Relaxed structures: amorphous SiO2/HfO2 with an oxide layer of 50% Ac and 50% Sm

Each slab has the added oxide between SiO2 below and HfO2 above. Learned potentials melted, quenched and relaxed it. DFT then relaxed only its middle, for up to 12 steps.

A slab (Ac4Hf24O108Si24Sm4), relaxed in r2SCAN:
164
Lattice="10.5 0 0 0 10.5 0 0 0 30" pbc="T T F"
O 0.076 7.246 5.473
O 2.615 6.814 5.649
O 7.717 6.801 6.002
O 5.443 2.107 6.14
O 3.907 4.44 6.054
O 1.752 9.341 6.115
O 6.523 4.466 6.191
Si 1.427 7.761 6.225
O 3.986 0.092 6.299
O 5.176 6.732 6.291
Si 9.23 7.217 6.402
Si 3.738 6.014 6.482
O 6.92 10.473 6.485
Si 5.208 3.607 6.617
O 9.103 8.836 6.588
Si 5.449 0.635 6.819
Si 6.545 5.991 6.758
Si 2.524 10.424 7.047
O 1.488 1.186 7.273
Si 8.323 10.082 7.256
O 9.539 5.99 7.446
O 9.348 0.839 7.458
O 10.342 3.313 7.487
O 1.266 7.563 7.841
Si 0.108 1.765 7.967
O 3.376 6.123 8.067
O 5.057 3.62 8.233
Si 10.142 4.735 8.267
O 5.37 0.556 8.438
O 6.45 5.825 8.409
O 2.964 9.984 8.566
O 7.96 9.428 8.682
Si 2.001 6.512 8.838
O 1.083 5.178 8.878
Si 5.653 4.68 9.296
Si 4.172 0.146 9.444
O 0.521 1.751 9.524
O 9.165 4.416 9.501
O 3.37 1.454 10.12
O 6.702 3.833 10.19
O 2.138 7.19 10.248
Si 8.413 8.89 10.236
O 4.662 5.404 10.376
O 8.904 7.319 10.439
Si 1.74 1.353 10.536
O 4.701 9.647 10.547
Si 8.205 4.012 10.693
O 1.628 10.276 10.882
O 9.675 9.656 10.954
O 7.116 8.938 11.196
O 6.488 0.927 11.272
O 8.625 2.627 11.403
Si 5.895 9.908 11.616
O 0.266 5.903 11.747
Si 1.634 6.793 11.729
Si 9.242 6.499 11.825
O 1.577 2.221 11.856
O 8.265 5.165 11.863
Si 0.542 9.623 11.88
Si 4.478 5.695 12.008
Si 7.636 1.582 12.222
O 2.917 6.087 12.366
O 1.125 8.183 12.364
O 4.752 4.268 12.722
O 5.536 6.676 12.722
Ac 3.789 2.201 13.026
O 8.579 0.691 13.091
O 5.253 9.931 13.068
O 8.938 7.268 13.218
O 6.75 2.507 13.283
O 0.655 10.411 13.291
Sm 10.429 2.022 13.708
Sm 6.641 5.058 13.985
O 1.959 3.217 14.232
Si 7.033 2.145 14.905
Si 9.19 7.059 14.885
Ac 5.701 8.453 15.023
O 8.55 2.616 15.206
O 8.68 5.538 15.157
O 0.297 7.18 15.197
Sm 1.947 9.944 15.164
O 3.162 7.95 15.319
O 6.48 0.732 15.427
O 3.507 1.228 15.438
O 5.886 3.243 15.459
O 0.753 1.302 15.674
O 5.771 6.103 15.681
O 8.367 8.2 15.682
Hf 2.099 2.813 16.131
O 2.286 4.946 16.388
Hf 1.865 6.911 16.362
Hf 5.043 1.353 16.886
O 5.118 9.752 17.034
O 1.449 8.915 17.137
Ac 8.959 3.972 17.293
Sm 5.366 4.686 17.356
O 3.683 2.999 17.523
O 0.761 3.321 17.649
O 6.524 2.405 17.876
Ac 9.177 9.476 17.899
O 0.633 6.099 18.214
O 7.26 5.289 18.37
O 3.628 5.904 18.364
O 0.414 0.653 18.497
O 3.788 0.651 18.572
Hf 2.026 4.608 18.601
O 7.147 10.494 18.743
Hf 1.965 9.864 18.939
Hf 5.33 9.589 19.031
O 8.761 7.654 19.32
O 5.849 7.735 19.444
O 8.914 2.774 19.474
O 3.485 8.66 19.577
O 0.62 8.682 19.721
Hf 7.149 1.73 19.876
O 2.064 3.097 19.992
Hf 7.325 6.373 19.994
Hf 0.065 1.749 20.107
Hf 3.963 6.797 20.125
Hf 0.066 6.853 20.062
Hf 3.754 1.954 20.21
O 5.458 2.866 20.171
O 2.02 5.848 20.453
O 5.403 0.35 20.615
O 1.997 0.527 20.62
O 9.057 0.509 20.603
O 9.094 5.512 20.626
O 5.474 5.586 20.638
O 0.255 1.606 22.243
O 3.746 1.606 22.243
O 7.252 1.602 22.241
O 7.252 6.848 22.222
O 0.258 6.854 22.224
O 3.742 6.854 22.226
O 0.254 4.324 22.436
O 3.754 4.325 22.436
O 7.253 4.319 22.427
O 0.256 9.578 22.426
O 3.752 9.579 22.426
O 7.254 9.574 22.42
Hf 2.004 0.197 22.724
Hf 5.504 0.192 22.718
Hf 9.005 0.191 22.719
Hf 2.003 5.441 22.715
Hf 5.504 5.436 22.71
Hf 9.004 5.435 22.71
Hf 0.253 2.854 23.831
Hf 3.753 2.855 23.83
Hf 7.253 2.853 23.826
Hf 0.256 8.101 23.811
Hf 3.752 8.103 23.811
Hf 7.254 8.1 23.806
O 2.003 1.559 24.206
O 5.504 1.556 24.196
O 9.003 1.554 24.198
O 2.003 4.004 24.249
O 5.507 4.001 24.249
O 9 4 24.248
O 2.002 6.809 24.189
O 5.502 6.807 24.177
O 9.005 6.804 24.178
O 5.506 9.247 24.238
O 9.002 9.245 24.236
O 2.004 9.252 24.243

A slab (Ac4Hf24O108Si24Sm4), relaxed in r2SCAN:
164
Lattice="10.5 0 0 0 10.5 0 0 0 30" pbc="T T F"
O 3.287 2.171 5.446
O 3.533 9.895 5.39
O 1.272 0.677 5.479
O 3.229 7.18 5.74
O 9.991 2.781 5.833
Si 2.821 0.724 5.993
O 2.45 4.68 5.957
O 5.011 3.895 6.134
O 9.232 0.253 6.182
Si 0.002 1.269 6.24
O 7.404 2.807 6.29
Si 3.462 3.5 6.353
Si 3.416 8.642 6.421
Si 2.376 6.126 6.651
Si 8.826 3.444 6.761
O 0.836 6.633 6.813
O 8.62 5.064 6.86
Si 6.089 3.212 7.137
O 1.993 8.897 7.217
O 7.237 9.408 7.308
O 4.726 8.61 7.354
Si 8.752 9.887 7.482
O 3.221 0.674 7.599
O 6.768 6.92 7.554
Si 0.744 7.982 7.743
O 9.786 8.64 7.654
O 0.48 1.343 7.8
O 5.498 1.942 7.959
O 3.233 3.182 7.952
Si 7.53 5.58 7.976
Si 6.188 8.374 7.972
O 6.457 4.384 8.189
O 3.021 6.167 8.166
O 9.069 2.975 8.303
Si 3.953 1.817 8.501
O 8.807 0.345 8.801
Si 9.789 1.639 8.86
O 1.101 7.613 9.287
O 8.271 5.779 9.402
Si 2.48 6.763 9.599
O 6.09 8.505 9.582
O 3.767 1.745 10.089
O 3.577 7.84 10.153
O 10.441 1.868 10.281
O 2.11 5.648 10.651
Si 4.917 8.521 10.702
Si 8.433 5.322 10.961
Ac 1.537 3.263 11.115
O 4.776 10.066 11.165
O 7.163 4.325 11.309
O 9.916 4.715 11.283
Si 4.441 1.114 11.487
O 5.85 1.917 11.786
O 8.455 6.702 11.85
O 5.466 7.684 11.996
O 9.324 10.083 12.115
O 4.575 4.117 12.23
Si 6.129 3.517 12.261
O 3.288 1.299 12.58
Ac 0.421 6.475 12.669
Sm 7.877 8.511 13.014
O 2.155 4.713 13.134
Si 9.705 0.561 13.322
O 9.927 2.25 13.27
Si 3.705 4.613 13.545
Si 4.727 7.585 13.501
O 3.442 8.539 13.496
O 6.649 3.493 13.781
O 4.322 6.066 13.936
O 0.522 0.052 14.203
O 9.435 7.706 14.313
O 8.357 0.312 14.351
O 5.972 8.039 14.447
Sm 2.881 10.469 14.437
Si 10.271 3.28 14.536
O 10.039 4.866 14.468
O 3.82 3.504 14.776
Sm 6.6 1.635 14.907
O 1.269 2.844 14.959
O 5.002 0.22 15.223
O 9.33 2.693 15.777
Si 2.588 3.184 15.859
Sm 9.347 6.593 16.213
O 2.921 8.86 16.38
Ac 9.887 10.304 16.424
O 2.766 1.739 16.617
Ac 5.259 8.886 16.697
O 2.444 4.506 16.754
O 0.296 8.164 16.88
O 7.963 8.456 16.891
O 7.476 1.717 17.066
Si 8.494 3.043 17.12
O 8.05 4.602 17.162
Hf 1.902 8.237 18
O 1.043 6.314 18.418
O 1.188 10.293 18.358
O 9.267 2.665 18.508
O 3.884 10.322 18.536
O 3.561 6.771 18.557
Hf 2.553 1.428 18.709
O 1.293 3.088 18.679
O 3.889 3.153 18.717
O 8.983 6.608 18.712
Hf 2.397 4.821 18.758
O 9.044 10.221 18.797
Hf 7.951 8.41 18.872
O 6.502 9.883 19.047
O 6.805 3.222 19.062
O 6.423 7.026 19.051
Hf 7.615 1.295 19.236
Hf 7.54 5.139 19.21
O 1.05 8.331 20.059
Hf 10.471 3.041 20.22
Hf 4.73 6.621 20.177
Hf 10.453 6.576 20.172
Hf 0.03 10.093 20.221
Hf 4.861 10.288 20.24
Hf 5.112 3.195 20.259
O 1.044 1.319 20.412
O 0.967 4.838 20.448
O 6.057 5.037 20.532
O 3.643 1.417 20.639
O 6.15 1.387 20.574
O 8.921 4.827 20.619
O 3.6 4.929 20.613
O 8.967 1.445 20.736
O 9.021 8.392 20.691
O 4.072 8.456 20.718
O 4.881 3.157 22.347
O 4.882 6.658 22.343
O 4.88 10.159 22.346
O 10.133 3.151 22.363
O 10.133 6.653 22.364
O 10.132 10.15 22.361
O 2.356 3.157 22.545
O 2.353 6.656 22.541
O 2.353 10.154 22.542
O 7.607 3.159 22.552
O 7.609 6.661 22.552
O 7.605 10.163 22.553
Hf 3.473 1.406 22.828
Hf 8.724 1.409 22.847
Hf 3.472 4.908 22.828
Hf 8.724 4.909 22.848
Hf 3.471 8.406 22.825
Hf 8.723 8.412 22.846
Hf 0.893 3.153 23.942
Hf 6.134 3.16 23.935
Hf 0.891 6.654 23.942
Hf 6.134 6.661 23.932
Hf 0.891 10.152 23.941
Hf 6.132 10.162 23.935
O 4.842 1.413 24.303
O 10.101 1.403 24.316
O 4.841 4.914 24.302
O 10.096 4.902 24.321
O 4.841 8.411 24.299
O 10.096 8.41 24.319
O 2.043 1.403 24.36
O 7.284 1.413 24.37
O 2.039 4.908 24.36
O 7.281 4.911 24.365
O 2.04 8.401 24.36
O 7.281 8.412 24.366

A slab (Ac4Hf24O108Si24Sm4), relaxed in r2SCAN:
164
Lattice="10.5 0 0 0 10.5 0 0 0 30" pbc="T T F"
O 6.418 1.572 5.499
O 6.151 4.342 5.525
O 4.098 6.416 5.5
O 1.29 6.825 5.544
O 9.166 7.465 5.644
O 8.534 3.008 5.672
O 7.341 9.453 5.806
O 0.769 2.7 6.071
Si 6.956 3.012 6.068
O 10.021 4.987 6.134
Si 5.498 5.743 6.132
O 6.619 6.899 6.076
O 4.811 10.078 6.064
Si 2.75 7.057 6.239
Si 6.309 0.128 6.258
Si 10.364 6.546 6.274
Si 7.791 7.989 6.359
O 2.642 0.963 6.529
Si 9.867 3.431 6.479
O 2.774 8.665 6.47
Si 3.431 10.082 6.893
Si 2.055 2.389 7.027
O 3.116 3.634 7.047
O 5.06 5.32 7.639
O 2.64 6.227 7.633
O 6.863 2.955 7.701
O 6.517 0.387 7.843
O 10.346 6.828 7.885
Si 3.524 4.917 7.992
O 8.091 8.083 7.966
O 9.66 3.035 8.054
O 3.594 10.123 8.499
O 1.585 2.335 8.585
Si 6.589 1.735 8.729
Si 9.029 7.041 8.805
O 8.13 5.674 8.979
Si 0.317 3.173 9.165
O 5.126 2.078 9.27
O 3.442 4.184 9.463
O 0.526 4.794 9.465
O 7.594 1.363 9.965
O 1.346 9.601 10.019
Si 2.891 10.288 9.994
Si 3.94 2.732 10.073
O 9.77 7.725 10.092
O 2.921 1.478 10.396
Si 7.614 5.614 10.576
O 10.44 2.942 10.764
O 6.674 4.343 10.923
O 6.934 7.059 10.906
Si 0.489 8.486 10.893
Si 10.439 4.621 10.995
O 3.724 9.602 11.117
O 9.027 5.273 11.371
Si 7.621 0.813 11.527
O 4.447 3.218 11.548
O 1.504 7.44 11.645
O 7.147 9.744 11.68
Si 5.992 3.431 12.107
O 1.039 4.948 12.116
O 10.163 9.143 12.12
Si 6.783 8.179 12.166
O 9.068 0.955 12.258
O 6.663 1.943 12.258
O 1.252 0.596 12.863
Ac 2.246 2.72 12.885
Si 1.539 6.373 12.903
O 5.331 8.216 12.894
Si 10.249 0.041 12.968
O 7.698 7.456 13.276
Sm 3.584 9.687 13.308
O 5.907 4.133 13.539
O 2.954 6.043 13.585
O 3.958 1.348 13.678
O 0.403 6.584 14.036
O 9.954 10.155 14.498
Ac 5.463 6.459 14.674
Sm 9.249 8.099 14.759
O 2.437 8.59 14.899
O 2.268 3.524 15.11
Ac 5.117 2.448 15.376
O 7.265 8.361 15.891
O 5.736 0.173 16.041
Ac 1.845 6.182 16.108
O 4.68 4.758 16.386
Sm 1.538 9.871 16.41
O 3.061 1.156 16.535
O 4.814 8.083 16.529
Si 6.062 9.181 16.545
Hf 1.69 2.659 16.745
O 0.032 8.001 16.663
O 0.22 1.305 16.785
O 0.405 4.181 17.07
O 5.841 2.81 18.135
O 6.004 9.45 18.213
O 3.046 3.157 18.253
O 3.186 9.44 18.347
Sm 4.577 0.875 18.363
Hf 4.753 4.56 18.443
O 3.283 6.277 18.37
O 5.885 6.271 18.41
O 8.599 9.731 18.402
O 8.729 2.796 18.469
O 0.647 6.299 18.494
O 8.625 6.251 18.454
Hf 9.737 0.947 18.563
O 0.584 9.784 18.595
Hf 9.852 4.637 18.736
Hf 4.649 7.861 18.723
Hf 9.959 7.997 18.706
O 0.835 1.565 19.572
Hf 7.223 2.727 19.892
O 6.205 0.946 20.007
Hf 2.024 6.227 19.998
Hf 7.25 6.239 19.983
Hf 2.061 9.668 19.991
Hf 7.3 9.71 19.98
Hf 2.202 2.852 20.094
O 0.884 4.401 20.07
O 6.146 4.45 20.082
O 6.094 8.005 20.233
O 0.887 7.983 20.254
O 8.708 0.948 20.424
O 3.303 0.975 20.367
O 3.471 4.571 20.418
O 3.399 7.981 20.432
O 8.659 7.998 20.413
O 8.641 4.526 20.457
O 2.266 2.748 22.101
O 7.516 2.748 22.104
O 2.266 6.25 22.102
O 7.516 6.248 22.104
O 2.267 9.748 22.101
O 7.517 9.746 22.103
O 4.795 2.747 22.299
O 10.044 2.745 22.304
O 4.795 6.246 22.298
O 10.044 6.244 22.302
O 4.795 9.747 22.298
O 10.045 9.745 22.301
Hf 3.684 0.998 22.586
Hf 8.934 0.993 22.588
Hf 3.683 4.497 22.584
Hf 8.932 4.494 22.59
Hf 3.682 7.997 22.584
Hf 8.932 7.994 22.589
Hf 1.02 2.744 23.689
Hf 6.269 2.745 23.689
Hf 1.02 6.244 23.689
Hf 6.269 6.246 23.689
Hf 1.021 9.743 23.688
Hf 6.268 9.746 23.688
O 2.317 0.996 24.058
O 5.124 0.997 24.111
O 7.566 0.995 24.061
O 10.375 0.993 24.114
O 2.315 4.496 24.057
O 5.124 4.498 24.112
O 7.565 4.497 24.062
O 10.374 4.495 24.116
O 2.316 7.997 24.06
O 5.124 7.997 24.11
O 7.565 7.997 24.063
O 10.376 7.994 24.113

A slab (Ac4Hf24O108Si24Sm4), relaxed in r2SCAN:
164
Lattice="10.5 0 0 0 10.5 0 0 0 30" pbc="T T F"
O 2.559 4.74 5.435
O 4.433 6.752 5.448
O 5.259 4.156 5.504
O 10.474 4.151 5.771
Si 4.066 5.213 5.882
O 2.59 8.597 5.881
O 5.133 9.379 5.944
O 5.955 1.586 5.989
O 7.864 3.404 6.182
O 10.284 9.016 6.159
Si 4.122 8.143 6.287
Si 6.244 3.152 6.369
Si 1.242 4.993 6.386
O 0.971 6.608 6.418
O 7.634 10.082 6.445
Si 6.064 0.06 6.603
Si 1.165 8.214 6.589
Si 9.262 3.897 6.846
Si 8.955 9.348 7.085
O 3.843 5.244 7.481
O 9.126 5.378 7.488
O 8.441 7.936 7.659
O 5.896 3.523 7.915
O 1.379 4.453 7.938
O 4.256 7.725 7.886
O 5.434 0.229 8.102
O 9.848 2.943 8.061
O 1.408 8.662 8.122
O 6.817 6.023 8.262
Si 8.358 6.497 8.338
O 9.446 10.3 8.299
Si 3.867 6.323 8.675
Si 0.545 3.571 9.035
Si 6.134 4.733 8.976
Si 6.143 0.198 9.557
O 7.543 1.228 9.613
O 2.651 6.792 9.598
Si 1.626 8.059 9.63
Si 8.531 10.406 9.631
O 4.859 5.581 9.71
O 7.199 9.4 9.682
O 8.606 6.502 9.923
O 1.384 2.629 10.043
O 10.478 4.696 10.017
O 6.904 4.16 10.206
O 0.342 7.386 10.287
Si 9.979 6.063 10.652
O 2.116 9.171 10.7
O 5.26 0.62 10.766
O 9.493 10.234 10.901
Sm 6.47 2.463 11.541
Si 1.726 2.546 11.661
O 1.993 0.985 11.894
O 3.038 3.381 12.099
Si 1.944 9.922 12.132
O 9.915 5.742 12.213
Ac 5.437 6.81 12.316
O 8.403 3.231 12.384
O 8.947 7.998 12.351
Si 9.429 9.511 12.353
O 0.555 2.993 12.667
O 5.413 4.227 12.687
O 0.494 9.566 12.909
O 3.143 9.521 13.119
Si 3.866 4.175 13.296
Si 9.044 6.616 13.277
O 8.318 10.198 13.267
Si 9.623 3.115 13.404
O 3.563 5.77 13.365
O 7.489 6.179 13.368
O 6.679 1.754 13.723
Si 7.902 0.901 14.3
O 9.35 1.75 14.323
Sm 7.035 4.1 14.406
O 4.887 8.017 14.367
O 9.425 4.312 14.477
O 9.849 6.864 14.638
Si 3.636 9.008 14.602
O 3.891 3.579 14.787
O 2.406 8.141 15.236
Sm 0.227 8.687 15.524
O 3.931 10.19 15.694
O 7.755 0.379 15.794
O 6.478 5.61 16.136
Ac 3.734 6.123 16.089
O 7.429 3.038 16.26
O 1.835 4.802 16.267
Sm 10.226 5.123 16.514
Ac 2.317 2.476 16.722
O 8.601 8.224 16.674
O 10.366 2.86 16.812
O 10.261 10.45 16.905
Hf 8.844 1.595 17.01
Hf 7.144 7.184 17.422
O 0.438 7.613 17.612
Hf 4.106 9.73 17.674
Hf 6.541 4.061 17.773
O 4.79 2.934 17.945
O 5.832 8.59 17.895
O 2.519 0.376 18.199
O 8.188 5.481 18.22
O 3.136 8.063 18.169
O 5.276 5.815 18.304
Hf 9.619 9.14 18.345
O 8.02 2.765 18.503
O 1.394 5.445 18.907
O 8.588 0.344 18.954
O 5.078 0.365 19.042
O 1.454 2.572 19.192
O 8.227 7.88 19.22
Hf 1.646 7.413 19.335
O 0.733 9.271 19.668
Hf 4.868 2.289 19.864
O 6.222 3.933 19.945
Hf 1.578 0.685 19.979
Hf 4.857 5.52 20.229
Hf 8.599 5.874 20.207
Hf 8.576 2.207 20.252
O 3.519 3.954 20.336
O 9.665 4.033 20.323
Hf 1.377 4.176 20.334
Ac 6.587 9.475 20.258
O 10.306 6.715 20.703
O 3.223 6.752 20.672
O 3.272 1.307 20.796
O 10.296 1.37 20.796
O 6.713 1.495 20.78
O 6.662 6.577 20.773
O 1.487 0.057 22.387
O 4.985 0.058 22.387
O 8.489 0.058 22.387
O 1.485 5.308 22.386
O 4.987 5.309 22.386
O 8.488 5.308 22.384
O 1.487 2.583 22.579
O 4.987 2.584 22.581
O 8.484 2.584 22.579
O 1.486 7.835 22.577
O 4.987 7.835 22.581
O 8.486 7.834 22.579
Hf 3.236 1.468 22.87
Hf 6.735 1.469 22.87
Hf 10.235 1.469 22.869
Hf 3.236 6.72 22.868
Hf 6.736 6.72 22.868
Hf 10.235 6.719 22.868
Hf 1.487 4.054 23.968
Hf 4.987 4.055 23.969
Hf 8.486 4.055 23.969
Hf 1.487 9.304 23.97
Hf 4.987 9.305 23.971
Hf 8.488 9.305 23.971
O 3.236 0.098 24.345
O 6.736 0.097 24.344
O 10.237 0.099 24.344
O 3.235 5.349 24.342
O 6.738 5.348 24.342
O 10.235 5.349 24.342
O 3.236 2.908 24.395
O 6.736 2.907 24.397
O 10.236 2.908 24.392
O 3.235 8.157 24.394
O 6.737 8.156 24.396
O 10.237 8.157 24.393

A slab (Ac4Hf24O108Si24Sm4), relaxed in r2SCAN:
164
Lattice="10.5 0 0 0 10.5 0 0 0 29" pbc="T T F"
O 8.712 0.802 5.153
O 3.571 0.845 5.32
O 0.924 1.578 5.267
O 3.072 6.178 5.308
O 9.361 3.34 5.395
O 2.744 3.464 5.408
O 8.337 8.736 5.594
O 6.132 10.405 5.551
Si 9.87 1.815 5.732
O 0.664 5.128 5.716
Si 2.43 1.911 5.837
O 8.807 6.131 5.804
O 4.128 8.732 5.778
Si 7.721 10.218 5.896
Si 2.249 4.91 5.957
Si 9.651 4.77 6.138
Si 4.583 10.281 6.077
Si 3.612 7.319 6.365
Si 8.448 7.494 6.634
O 4.711 6.505 7.243
O 9.931 1.533 7.336
O 7.008 7.413 7.328
O 2.352 7.602 7.374
O 2.51 1.845 7.464
O 7.852 10.403 7.509
O 2.392 4.998 7.582
O 4.439 0.126 7.68
O 9.295 4.494 7.711
O 9.434 7.773 7.912
O 7.606 2.42 8.005
O 6.715 4.896 8.093
Si 6.062 6.389 8.103
Si 8.604 1.15 8.19
Si 2.115 6.365 8.413
Si 3.667 1.329 8.482
Si 7.96 3.932 8.463
O 4.771 2.489 8.858
O 0.724 6.528 9.167
O 0.76 9.207 9.178
Si 10.276 7.867 9.272
O 3.265 6.619 9.527
O 2.818 0.523 9.679
O 9.009 0.809 9.705
O 6.07 6.87 9.667
O 8.357 3.922 10.052
Si 1.719 9.953 10.246
Si 4.48 3.256 10.308
O 2.949 3.805 10.281
O 0.486 4.097 10.548
O 5.349 4.589 10.564
O 9.494 7.828 10.649
Si 5.673 6.094 11.027
Si 3.02 7.187 11.007
O 2.477 8.723 11.085
O 0.684 0.298 11.248
Si 9.602 0.806 11.194
Si 9.512 3.884 11.209
Si 1.864 4.406 11.311
O 4.734 2.221 11.482
O 2.071 6.029 11.69
O 4.467 6.983 11.733
O 9.62 2.321 11.802
O 6.811 5.949 12.18
O 8.667 10.402 12.159
O 9.374 4.945 12.371
Sm 9.178 7.116 12.722
O 2.037 3.776 12.787
Sm 5.379 2.309 13.511
O 6.391 0.207 13.657
Si 6.722 5.154 13.691
Si 7.995 10.409 13.669
O 0.697 7.223 13.808
O 7.255 3.634 13.908
Ac 1.294 1.762 13.956
O 5.122 4.963 13.999
O 1.038 9.883 14.309
Ac 2.76 5.61 14.355
O 8.418 8.979 14.368
O 8.783 1.055 14.546
O 3.583 1.42 14.462
O 7.719 6.173 14.472
Si 1.39 8.366 14.713
O 2.989 8.082 14.782
Ac 4.617 9.922 15.383
O 1.229 4.663 15.925
Sm 9.859 10.108 16.007
O 0.561 1.542 16.234
Ac 8.136 2.853 16.201
O 0.716 8.215 16.211
O 6.071 1.326 16.437
Sm 7.95 7.084 16.498
O 6.112 8.392 16.582
O 7.076 5.008 17.022
O 9.1 0.851 17.812
Hf 0.968 4.814 17.83
O 9.165 8.817 17.763
O 1.996 3.038 18.044
O 2.03 6.596 17.968
O 9.876 3.397 18.137
O 9.876 6.304 18.092
O 4.256 10.086 18.088
Hf 0.613 1.594 18.25
O 4.655 3.171 18.26
O 4.746 6.507 18.341
Hf 0.653 8.071 18.279
O 1.147 10.084 18.303
Hf 5.662 1.319 18.371
Hf 5.664 8.423 18.543
Hf 5.903 4.78 18.601
O 7.152 2.629 18.72
O 7.248 7.29 18.875
O 6.819 10.151 19.108
Hf 8.774 10.079 19.364
Hf 3.197 3.105 19.733
Hf 3.22 6.524 19.726
Hf 8.72 3.226 19.816
O 2.09 4.837 19.761
Hf 8.763 6.455 19.823
Hf 2.975 10.103 19.775
O 2.006 1.377 19.905
O 7.427 4.87 19.923
O 2.038 8.266 19.858
O 9.783 8.308 20.148
O 4.542 1.296 20.179
O 9.708 1.36 20.166
O 4.528 8.392 20.238
O 4.576 4.811 20.283
O 9.918 4.824 20.311
O 3.387 3.074 21.884
O 8.642 3.092 21.883
O 3.393 6.563 21.89
O 8.645 6.592 21.882
O 3.386 10.087 21.893
O 8.639 10.081 21.891
O 0.664 3.085 22.085
O 5.916 3.083 22.071
O 0.671 6.586 22.082
O 5.918 6.58 22.073
O 0.665 10.083 22.098
O 5.911 10.084 22.087
Hf 4.795 1.335 22.373
Hf 10.052 1.335 22.376
Hf 4.796 4.83 22.368
Hf 10.052 4.838 22.369
Hf 4.803 8.329 22.371
Hf 10.052 8.333 22.381
Hf 2.136 3.081 23.472
Hf 7.38 3.087 23.464
Hf 2.135 6.577 23.474
Hf 7.385 6.583 23.464
Hf 2.136 10.081 23.481
Hf 7.383 10.085 23.472
O 3.426 1.334 23.85
O 8.672 1.341 23.838
O 3.425 4.821 23.844
O 8.672 4.842 23.834
O 3.427 8.325 23.838
O 8.675 8.334 23.847
O 0.985 1.336 23.906
O 6.233 1.34 23.897
O 0.982 4.836 23.902
O 6.231 4.834 23.893
O 0.987 8.328 23.911
O 6.236 8.331 23.895

A slab (Ac4Hf24O108Si24Sm4), relaxed in r2SCAN:
164
Lattice="10.5 0 0 0 10.5 0 0 0 30" pbc="T T F"
O 4.519 5.859 5.416
O 4.384 8.617 5.518
O 6.736 7.377 5.555
O 4.951 3.143 5.751
O 8.844 5.83 5.894
Si 5.155 7.275 5.939
O 5.227 0.574 5.953
O 8.979 3.137 6.092
O 2.621 10.382 6.205
O 0.638 4.596 6.35
Si 4.517 4.554 6.407
Si 4.161 9.939 6.425
Si 8.043 7.101 6.49
O 8.569 0.456 6.599
Si 9.541 4.578 6.609
O 9.036 8.365 6.552
O 1.422 2.11 6.66
Si 5.426 1.963 6.768
Si 8.461 1.982 7.114
O 3.075 4.313 7.101
Si 1.598 0.597 7.241
Si 1.624 3.633 7.214
O 6.899 2.22 7.333
Si 9.264 9.726 7.389
O 0.322 10.137 7.433
O 5.689 4.797 7.514
O 5.017 7.252 7.566
O 7.51 6.721 7.988
O 4.508 1.939 8.122
O 4.37 9.854 8.064
O 9.303 4.631 8.243
Si 6.006 6.187 8.286
O 9.339 2.092 8.496
O 2.257 0.732 8.719
O 1.1 3.578 8.767
Si 3.866 0.668 8.905
O 8.564 9.489 8.856
Si 10.008 3.449 9.128
O 5.886 5.968 9.846
O 4.354 0.662 10.429
Si 8.753 9.288 10.432
O 10.366 9.043 10.524
O 9.704 3.494 10.715
O 7.819 8.04 10.935
O 5.511 3.004 11.194
O 8.226 0.056 11.344
Ac 7.069 4.689 11.288
Si 4.88 1.632 11.631
O 5.163 8.38 11.574
O 2.403 9.033 11.817
Si 0.736 8.824 11.873
Si 6.654 7.906 12.105
O 1.442 3.427 12.185
Si 10.347 3.574 12.248
O 0.442 7.288 12.273
Si 3.782 8.284 12.423
O 5.961 0.812 12.541
O 3.53 1.822 12.562
O 3.364 6.737 12.595
Si 7.38 0.091 12.749
O 9.771 5.036 12.689
O 6.673 6.46 12.746
O 0.188 9.882 12.929
O 9.639 2.528 13.21
O 7.146 9.038 13.221
Si 2.642 3.02 13.253
Si 0.017 6.282 13.445
O 3.559 4.323 13.513
O 4.041 9.034 13.835
Si 3.027 5.814 13.874
Sm 2.162 0.031 14.014
O 8.168 0.667 14.041
O 1.388 5.682 14.104
O 2.02 2.337 14.541
O 9.617 6.893 14.614
Si 9.165 1.89 14.676
Sm 9.623 9.32 15.031
O 3.537 6.439 15.238
O 1.259 8.881 15.157
O 10.332 1.009 15.383
O 8.307 2.862 15.581
O 3.606 0.354 15.784
Hf 4.635 9.156 15.878
Ac 8.128 5.84 16.543
O 6.228 4.538 16.556
Ac 1.279 6.954 16.643
O 6.101 7.6 16.609
Sm 2.247 1.802 16.875
O 6.055 10.133 16.947
O 9.713 8.457 17.104
O 3.313 3.719 17.161
Sm 4.542 5.765 17.169
O 3.367 8.444 17.182
Ac 6.433 2.389 17.444
O 10.18 4.829 17.361
Hf 6.383 8.689 18.395
O 1.872 0.094 18.526
O 8.6 2.032 18.648
O 2.348 5.656 18.627
O 4.276 1.94 18.742
O 8.083 7.323 18.775
O 1.258 2.691 18.906
Hf 9.839 3.675 18.933
O 4.832 7.365 18.916
O 1.158 7.931 19.028
O 7.993 4.622 19.125
Hf 9.684 8.722 19.109
Hf 3.028 8.98 19.202
Hf 3.158 3.724 19.255
O 4.992 4.634 19.301
O 7.866 9.842 19.307
O 5.005 9.796 19.444
O 10.178 10.322 20.244
Hf 1.315 1.059 20.303
O 10.248 5.068 20.331
Hf 8.414 1.022 20.368
Hf 8.301 6.113 20.405
Hf 1.396 6.266 20.367
Hf 4.607 0.968 20.459
Hf 4.639 6.183 20.498
O 6.508 1.764 20.759
O 9.839 7.518 20.816
O 2.885 10.282 20.779
O 3.009 2.319 20.917
O 9.991 2.291 20.891
O 2.913 4.985 20.91
O 6.513 7.01 20.934
O 3.042 7.583 20.854
O 1.252 6.293 22.548
O 8.243 6.289 22.549
O 1.255 1.036 22.572
O 4.747 1.034 22.574
O 8.242 1.034 22.574
O 4.745 6.288 22.552
O 1.254 8.82 22.746
O 4.757 8.818 22.749
O 8.252 8.818 22.747
O 1.252 3.563 22.758
O 4.747 3.561 22.768
O 8.248 3.56 22.763
Hf 3.003 7.7 23.027
Hf 6.502 7.699 23.03
Hf 10.002 7.703 23.026
Hf 2.999 2.445 23.06
Hf 6.497 2.447 23.061
Hf 10 2.448 23.055
Hf 1.251 5.041 24.136
Hf 4.747 5.041 24.144
Hf 8.249 5.041 24.139
Hf 1.255 10.279 24.15
Hf 4.754 10.279 24.153
Hf 8.252 10.278 24.152
O 3.001 1.073 24.534
O 6.497 1.075 24.535
O 10.001 1.074 24.525
O 2.997 6.333 24.505
O 6.497 6.333 24.506
O 9.999 6.333 24.498
O 2.996 3.891 24.58
O 6.5 3.893 24.578
O 10.002 3.893 24.573
O 3.005 9.129 24.564
O 6.506 9.13 24.569
O 10.004 9.13 24.564
